Relaxed surfaces of Nb2Li6O7 (C2/c)

Miller indices refer to the conventional cell with roughly a = 10.1 Å, b = 5.8 Å, c = 9.8 Å, beta = 100.3°. A slab's termination, or an adsorbate's site, needn't be the most stable one. Unless it was free, the lattice is the bulk crystal's, which may come from another functional.

A (201) slab (36 Li, 12 Nb and 42 O atoms), relaxed in r2SCAN:
90
Lattice="5.8471 0 0 -2.9236 11.7708 0 0 0 25.5438" pbc="T T F"
Li 2.187 2.127 7.241
O 0.575 0.58 7.395
O 3.784 3.47 7.406
O 0.531 9.665 7.412
Li 1.949 8.215 7.45
O -2.297 9.357 7.479
O 3.58 0.735 7.616
O 0.696 3.326 7.565
Li 2.059 4.764 7.64
Li -0.402 4.979 7.6
O 0.827 6.548 7.595
Li -0.498 8.049 7.554
Li 2.02 10.925 7.569
Nb -0.914 10.877 7.692
Nb 5.039 2.104 7.76
Li 0.831 9.487 9.446
O 5.07 2.156 9.628
Li 0.627 3.757 9.634
Li 3.803 3.97 9.59
O 2.247 5.008 9.555
O -0.632 5.245 9.575
O 2.241 8.008 9.646
O -0.668 8.096 9.611
Nb -2.128 9.52 9.567
Nb 0.839 6.555 9.65
O 2.242 10.823 9.68
O -0.739 11.124 9.668
Li 3.768 0.359 9.776
Li 0.562 0.54 9.805
Li 3.789 6.608 9.817
Li -0.803 5.185 11.545
O 3.598 0.695 11.668
O 0.639 0.932 11.672
O 3.611 3.647 11.698
O 0.695 3.749 11.733
Nb 2.102 5.216 11.666
O -2.077 9.588 11.714
Li 2.413 11.099 11.683
Li -0.895 11.293 11.656
Nb 5.016 2.222 11.849
O 3.574 6.472 11.776
O 0.675 6.701 11.766
Li -0.859 7.871 11.845
Li 2.403 8.057 11.778
Li 2.082 2.262 11.906
Li 0.841 0.816 13.637
Nb 3.755 0.856 13.695
Li 0.859 6.978 13.699
O 2.077 5.261 13.83
Li 3.444 6.792 13.766
O -0.675 8.148 13.778
O 2.273 8.377 13.768
O -0.695 11.1 13.811
O 2.236 11.202 13.846
O 2.284 2.146 13.872
O 5.173 2.383 13.876
Li 0.895 3.556 13.888
Li 3.434 3.75 13.861
Nb -2.102 9.633 13.878
Li 0.803 9.664 13.999
Li 2.361 2.538 15.738
Li 2.058 8.24 15.727
Li 5.002 2.719 15.768
O 3.701 0.922 15.916
O 0.739 3.725 15.876
O 3.605 4.026 15.864
O 0.668 6.753 15.933
O 3.606 6.841 15.898
Nb -0.839 8.294 15.894
Li -0.627 11.092 15.91
Nb 2.128 5.329 15.977
O 0.632 9.604 15.969
O -2.247 9.841 15.989
Li 2.044 10.879 15.954
Li -0.831 5.362 16.097
Nb 3.732 0.974 17.784
O 5.19 2.343 17.928
Nb 0.914 3.972 17.852
O -0.827 8.301 17.949
Li 0.402 9.87 17.944
Li -2.059 10.085 17.904
Li 3.827 3.924 17.975
Li 0.498 6.799 17.989
O -0.696 11.523 17.978
O 2.348 2.498 18.149
O -0.531 5.184 18.132
O 2.297 5.492 18.065
Li 3.898 6.634 18.094
O 2.063 11.379 18.137
Li 0.737 0.951 18.303

A (100) slab (36 Li, 12 Nb and 42 O atoms), relaxed in r2SCAN:
90
Lattice="5.8471 0 0 0 9.634 0 0 0 30.0038" pbc="T T F"
O 0.745 7.513 7.496
Li 5.242 8.83 7.783
Li 1.991 8.938 7.984
Li 0.572 3.91 8.266
Li 3.703 4.129 8.264
O 3.626 0.128 8.475
O 0.594 0.491 8.582
O 5.153 5.267 8.677
O 2.083 5.074 8.759
Nb 0.708 6.558 9.033
Nb 4.963 1.442 9.286
Li 2.022 1.549 9.373
Li 3.674 6.347 9.464
O 3.495 2.861 9.917
O 2.199 7.684 9.89
O 0.665 2.934 9.976
O 5.189 7.727 9.971
Li 5.102 4.335 10.415
Li 0.811 9.105 10.371
Nb 3.708 9.123 10.497
Nb 2.14 4.15 10.665
O 2.219 0.556 11.136
O 0.78 5.523 11.123
O 3.6 5.331 11.188
O 5.076 0.859 11.278
Li 0.811 1.748 11.793
Li 5.02 6.605 11.764
Li 2.399 6.793 11.771
Li 3.47 1.914 11.854
O 3.784 8.222 12.441
O 2.072 3.397 12.475
Li 4.952 0.189 13.107
Li 3.507 4.834 13.121
Li 0.873 5.041 13.126
Li 2.4 9.604 13.075
O 0.668 1.207 13.657
O 5.183 6.016 13.651
O 2.285 6.235 13.742
O 3.552 1.418 13.757
Nb 2.081 2.509 14.428
Nb 3.763 7.334 14.381
Li 5.005 2.499 14.534
Li 0.837 7.314 14.534
O 0.686 3.847 15.002
O 3.614 3.936 15.011
O 2.237 8.747 15.002
O 5.157 8.658 14.993
Li 3.765 0.461 15.47
Li 2.086 5.28 15.469
Nb 0.842 0.452 15.576
Nb 5.008 5.26 15.623
O 5.219 1.542 16.247
O 2.256 1.753 16.347
O 0.639 6.36 16.262
O 3.587 6.578 16.353
Li 3.819 2.772 16.897
Li 0.524 2.99 16.929
Li 2.05 7.554 16.877
Li 5.264 7.76 16.883
O 0.851 9.197 17.528
O 4.986 4.372 17.563
Li 5.3 1.046 18.15
Li 2.112 1.213 18.211
Li 0.524 5.802 18.233
Li 3.751 5.989 18.24
O 3.694 2.102 18.726
O 5.17 7.263 18.816
O 0.704 2.405 18.867
O 2.144 7.071 18.881
Nb 0.784 8.444 19.339
Nb 5.063 3.471 19.507
Li 2.113 3.49 19.633
Li 3.669 8.259 19.589
O 2.259 0.026 20.028
O 3.582 4.867 20.032
O 5.276 0.1 20.087
O 0.725 4.91 20.114
Li 5.096 6.247 20.539
Li 0.901 1.411 20.631
Nb 3.807 1.518 20.718
Nb 2.215 6.036 20.971
O 0.841 7.52 21.245
O 3.617 7.328 21.326
O 2.329 2.47 21.422
O 5.144 2.832 21.529
Li 5.067 8.465 21.739
Li 2.351 8.684 21.738
Li 0.933 3.656 22.02
Li 3.529 3.764 22.221
O 2.179 5.082 22.508

A (11-1) slab (36 Li, 12 Nb and 42 O atoms), relaxed in r2SCAN:
90
Lattice="5.9391 0 0 1.4601 10.3412 0 0 0 28.4913" pbc="T T F"
O 6.53 4.228 7.417
Li 1.791 5.607 7.459
Li 5.359 5.617 7.617
O 6.564 7.067 7.887
Li 5.358 8.561 8.123
Li 1.952 8.719 8.146
O 3.667 9.73 8.306
O 6.489 10.077 8.331
Li 0.578 0.966 8.761
Nb 3.601 0.888 8.908
O 2.208 2.291 9.022
O 5.075 2.383 9.246
Nb 0.675 3.82 9.229
Li 3.695 3.811 9.242
O 2.326 5.204 9.332
O 5.073 5.208 9.543
Nb 6.718 6.507 9.804
Li 3.688 6.389 10.119
O 2.272 7.966 10.056
O 5.205 8.057 10.17
Nb 3.742 9.423 10.342
Li 6.767 9.453 10.286
O 0.855 0.326 10.759
O 3.768 0.509 10.844
Li 5.385 1.683 11.077
Li 2.004 1.887 11.102
O 0.81 3.452 11.32
Li 5.339 4.907 11.723
O 6.725 6.316 11.74
Li 2.121 4.892 11.841
O 3.741 6.049 12.084
Li 2.367 7.465 12.07
Li 5.146 7.455 12.092
O 3.724 8.976 12.501
Li 0.985 0.206 12.731
Li 3.644 0.418 12.767
O 5.235 1.526 12.992
O 2.197 1.729 13.054
Nb 0.748 2.961 13.475
Li 3.681 2.97 13.574
O 5.266 4.355 13.708
Li 6.757 5.999 13.714
O 2.238 4.436 13.798
Nb 3.75 5.896 14.035
O 5.366 7.225 14.208
O 2.216 7.235 14.284
Nb 3.832 8.564 14.456
O 5.344 10.024 14.694
Li 6.764 8.461 14.777
O 2.316 10.105 14.784
Li 2.44 1.149 14.918
Nb 5.374 1.158 15.017
O 3.924 2.39 15.438
O 0.886 2.593 15.499
Li 2.478 3.701 15.725
Li 5.137 3.913 15.761
O 3.857 5.484 15.991
Li 2.436 7.005 16.399
Li 5.215 6.996 16.421
O 3.841 8.411 16.407
Li 5.46 9.569 16.65
O 6.796 8.144 16.752
Li 2.242 9.553 16.769
O 5.311 0.667 17.171
Li 4.117 2.232 17.39
Li 0.736 2.436 17.414
O 2.353 3.61 17.647
O 5.267 3.793 17.732
Nb 3.839 5.037 18.149
Li 0.815 5.007 18.206
O 2.377 6.403 18.322
O 5.31 6.494 18.435
Li 3.893 8.072 18.373
Nb 6.803 7.953 18.687
O 2.508 9.252 18.948
Li 2.426 0.308 19.249
O 1.047 1.736 19.245
O 5.256 9.256 19.159
Nb 5.447 0.299 19.263
O 3.914 1.828 19.469
Nb 2.521 3.231 19.583
Li 5.543 3.152 19.73
O 1.093 4.383 20.16
O 3.915 4.73 20.185
Li 5.63 5.741 20.345
Li 2.223 5.899 20.368
O 6.957 7.393 20.604
Li 2.223 8.843 20.874
Li 5.79 8.853 21.032
O 6.991 10.232 21.074

A (101) slab (48 Li, 16 Nb and 56 O atoms), relaxed in r2SCAN:
120
Lattice="5.8471 0 0 0 15.4188 0 0 0 27.4628" pbc="T T F"
O 4.964 1.579 7.409
Li 0.565 0.211 7.806
Li 2.244 7.762 7.793
Li 3.793 0.013 7.928
Li 5.136 7.565 7.982
O 3.605 6.442 8.137
O 0.83 6.477 8.054
O 2.159 14.318 8.148
Li 5.117 5.177 8.192
O 5.211 14.162 8.248
Li 3.728 12.894 8.286
O 0.696 3.847 8.845
Nb 2.175 5.251 8.766
Nb 0.847 13.037 8.804
O 3.601 3.819 8.899
Nb 5.122 2.399 9.002
O 5.331 11.554 8.998
O 2.296 11.675 8.995
O 2.341 8.832 9.407
Nb 3.812 10.144 9.447
Li 0.909 10.215 9.376
Li 2.178 2.435 9.51
O 0.713 1.147 9.593
O 5.184 8.572 9.588
O 3.725 1.054 9.84
Li 3.554 7.445 10.037
Li 0.896 7.567 9.97
Li 2.123 15.325 9.962
Li 5.293 15.199 10.137
O 2.146 5.826 10.525
O 0.852 13.644 10.577
Li 3.56 4.283 11.095
Li 5.303 12.067 11.077
O 5.056 2.967 11.244
Li 0.782 4.088 11.225
Li 2.118 11.888 11.155
O 3.705 10.926 11.325
O 0.731 10.575 11.416
Li 0.757 1.581 11.493
O 2.247 2.885 11.483
Li 2.112 9.22 11.519
Nb 5.041 9.34 11.553
Nb 3.701 1.614 11.873
O 0.67 7.809 12.025
O 3.577 7.972 12.103
O 2.319 0.194 12.172
O 5.18 0.286 12.172
Nb 2.099 6.512 12.653
Li 4.995 6.6 12.68
Nb 0.844 14.218 12.675
Li 3.775 14.266 12.722
O 3.585 5.22 12.831
O 5.198 12.941 12.83
O 0.688 4.953 12.922
O 2.247 12.697 12.878
Li 3.808 11.641 13.117
Li 0.589 11.459 13.177
Li 2.378 3.76 13.305
Li 4.958 3.907 13.271
O 3.758 2.269 13.742
O 5.013 9.98 13.721
Li 3.812 8.342 14.192
Li 0.545 8.49 14.158
Li 4.963 0.608 14.346
Li 2.335 0.79 14.286
O 2.235 7.296 14.541
O 5.186 7.029 14.632
O 3.572 14.727 14.633
O 0.676 14.971 14.585
Li 4.996 13.403 14.741
Li 3.776 5.65 14.783
Nb 0.824 5.737 14.81
Nb 2.079 13.45 14.788
O 3.591 11.964 15.291
O 0.604 12.056 15.291
O 5.194 4.278 15.36
O 2.253 4.44 15.438
Nb 5.069 10.636 15.59
Nb 3.729 2.909 15.91
Li 0.812 3.029 15.943
O 2.192 1.674 16.047
O 0.677 9.365 15.98
Li 2.166 10.668 15.97
O 5.066 1.324 16.138
Li 2.142 8.161 16.237
O 3.714 9.282 16.219
Li 0.805 0.361 16.308
Li 3.467 0.182 16.385
Li 5.21 7.967 16.367
O 0.778 6.424 16.937
O 2.072 14.024 16.886
Li 3.478 12.469 17.326
Li 5.217 4.804 17.426
Li 2.027 4.682 17.493
Li 0.801 12.343 17.5
O 5.046 11.195 17.623
O 3.587 3.677 17.875
O 2.211 11.103 17.87
Nb 4.959 2.106 18.016
Li 0.745 9.814 17.952
Li 2.014 2.035 18.087
O 0.583 3.418 18.056
O 0.628 0.574 18.468
O 3.44 0.696 18.464
Nb 3.649 9.85 18.461
O 2.228 8.403 18.618
O 5.17 8.43 18.564
Nb 0.749 6.998 18.697
Nb 2.076 14.631 18.659
O 3.56 13.506 19.215
Li 5.043 14.774 19.177
O 5.165 5.808 19.326
Li 3.653 7.072 19.27
O 0.765 13.35 19.315
O 2.094 5.773 19.409
Li 3.634 4.685 19.481
Li 4.978 12.236 19.534
Li 0.679 4.487 19.67
Li 2.359 12.039 19.657
O 3.807 10.67 20.054

A (201) slab (60 Li, 20 Nb and 70 O atoms), relaxed in r2SCAN with the first 60 atoms held:
150
Lattice="5.8471 0 0 -2.9236 11.7708 0 0 0 33.8506" pbc="T T F"
Li 0.845 0.82 13.62
Li 0.871 6.997 13.694
O 2.299 8.391 13.742
Nb 3.783 0.871 13.763
O 5.181 2.352 13.848
O 2.038 5.251 13.81
Li 3.415 6.774 13.767
O -0.666 8.151 13.773
O -0.704 11.092 13.844
O 2.22 11.181 13.776
O 2.299 2.112 13.878
Li 0.871 3.505 13.926
Li 3.415 3.728 13.853
Nb -2.064 9.632 13.857
Li 0.845 9.682 14
Li 2.079 8.245 15.697
Li 2.432 2.428 15.844
Li 4.976 2.651 15.771
O 0.666 3.805 15.849
O 3.548 4.045 15.819
Nb -0.86 8.295 15.84
O 3.809 0.905 15.887
Nb 2.064 5.286 15.934
O 0.704 6.746 15.921
O 3.627 6.835 15.853
O -2.257 9.776 15.924
Li -0.491 11.152 15.93
O 0.624 9.536 15.955
Li 2.052 10.93 16.003
Li -0.845 5.336 16.077
Li 3.768 3.899 17.773
Li -2.052 10.075 17.847
O 2.22 2.488 17.929
Nb 0.86 3.949 17.917
Li 0.491 9.853 17.921
O 2.257 11.229 17.926
O -0.624 11.469 17.896
Nb 3.783 0.939 18.011
O 5.144 2.4 17.998
O -0.624 5.19 18.032
O 2.257 5.43 18.001
Li 0.491 6.806 18.007
O -0.885 8.329 17.964
Li 3.795 6.583 18.08
Li 0.845 0.989 18.154
Li 2.052 5.729 19.924
Li -0.845 11.323 19.85
O 0.885 3.983 20.04
Li -0.491 5.506 19.997
O 3.59 6.883 20.003
O 0.624 7.123 19.972
O 0.704 9.913 20.006
Nb 2.064 11.373 19.993
O 0.624 0.843 20.108
O 3.59 1.083 20.078
Li -0.491 2.46 20.083
Nb -0.86 8.364 20.087
O -2.22 9.824 20.075
Li 2.052 2.237 20.157
Li 2.079 8.414 20.231
Li 2.181 2.129 7.227
O 0.57 0.579 7.386
O 3.78 3.472 7.392
Li 1.948 8.216 7.439
O 0.529 9.664 7.403
Li -0.5 8.048 7.548
O -2.3 9.359 7.468
O 3.576 0.734 7.592
O 0.693 3.325 7.558
Li 2.052 4.77 7.628
Li -0.406 4.978 7.591
O 0.828 6.548 7.585
Li 2.017 10.923 7.558
Nb 5.031 2.103 7.744
Nb -0.915 10.877 7.679
Li 0.831 9.488 9.438
O 2.25 5.015 9.543
O 5.052 2.151 9.613
Li 0.63 3.757 9.621
Li 3.8 3.976 9.57
O -0.632 5.246 9.565
Nb 0.84 6.555 9.64
O 2.241 8.01 9.642
O -0.669 8.096 9.6
Nb -2.126 9.524 9.557
O 2.24 10.821 9.674
O -0.74 11.131 9.654
Li 3.766 0.36 9.783
Li 0.558 0.536 9.79
Li 3.784 6.604 9.812
Li -0.805 5.184 11.539
Li -0.88 11.305 11.648
O 3.592 0.707 11.681
O 0.633 0.936 11.656
O 3.623 3.644 11.702
O 0.705 3.736 11.699
Nb 2.089 5.212 11.664
O -2.052 9.595 11.697
Li 2.4 11.099 11.692
Nb 5.008 2.213 11.817
O 3.572 6.464 11.772
O 0.671 6.698 11.758
Li -0.859 7.864 11.828
Li 2.415 8.06 11.768
Li 2.093 2.239 11.906
Li 0.83 6.995 21.944
Li 3.782 1.371 22.023
Nb 3.763 7.021 22.033
Li 0.508 1.174 22.082
O 2.252 2.536 22.093
O -0.648 2.77 22.078
O -0.7 5.59 22.149
Nb 0.834 4.022 22.186
O 2.219 5.498 22.151
O 2.291 8.299 22.194
O -0.668 8.527 22.17
Li 0.88 9.7 22.202
Li -2.4 9.906 22.159
O 2.052 11.41 22.153
Li 3.729 4.051 22.312
Li 4.987 2.63 24.039
Li 2.366 8.698 24.061
Li -0.842 8.874 24.068
O 0.683 1.224 24.209
Nb 2.084 2.679 24.21
Li 2.293 5.477 24.229
O 3.719 7.083 24.238
O 0.74 9.874 24.196
O -2.24 10.184 24.177
O 3.593 1.139 24.25
O 3.555 3.988 24.285
O 0.673 4.219 24.308
Li -0.876 5.258 24.281
Nb 2.126 11.481 24.293
Li -0.831 11.517 24.413
Nb 3.74 7.132 26.107
Li 0.871 4.465 26.222
Nb 0.915 10.128 26.172
Li 3.423 1.186 26.303
O 2.096 2.686 26.265
Li 3.33 4.256 26.26
O 2.231 5.909 26.292
O -0.652 8.5 26.258
Li -2.017 10.082 26.292
Li 0.975 1.019 26.412
O -0.529 11.341 26.447
O 2.3 11.646 26.382
O -0.857 5.762 26.459
O 2.353 8.655 26.465
Li 0.742 7.106 26.623
